Relaxed structures: AuAl2 with Pt on 1 of 7 Au sites and Zn on 4 of 14 Al sites

The cell and atoms relaxed within their starting symmetry. The learned potential PET-MAD chose the sites of any additives.

The crystal (Al10Au6PtZn4), relaxed in r2SCAN:
21
Lattice="7.3425 0.0067 -0.0061 -1.2171 7.2481 0.0033 -1.231 -1.4487 7.0989" pbc="T T T"
Zn 6.147 2.279 0.283
Al 3.676 6.805 0.73
Au 3.659 1.85 0.982
Al 2.483 4.166 1.224
Zn 1.188 1.412 1.779
Au 0.061 3.755 2.044
Zn -1.246 6.027 2.283
Zn 4.909 3.348 2.75
Au 3.616 5.622 3.061
Al 3.656 0.663 3.279
Al 1.204 5.162 3.864
Au 1.238 0.208 4.11
Al 0.018 2.514 4.338
Al 6.119 -0.188 4.791
Au 4.894 2.081 5.064
Al 3.613 4.326 5.318
Al 2.432 1.718 5.846
Pt 1.22 3.938 6.088
Al 1.235 -1.095 6.353
Al -1.177 3.507 6.839
Au 4.894 5.77 7.034
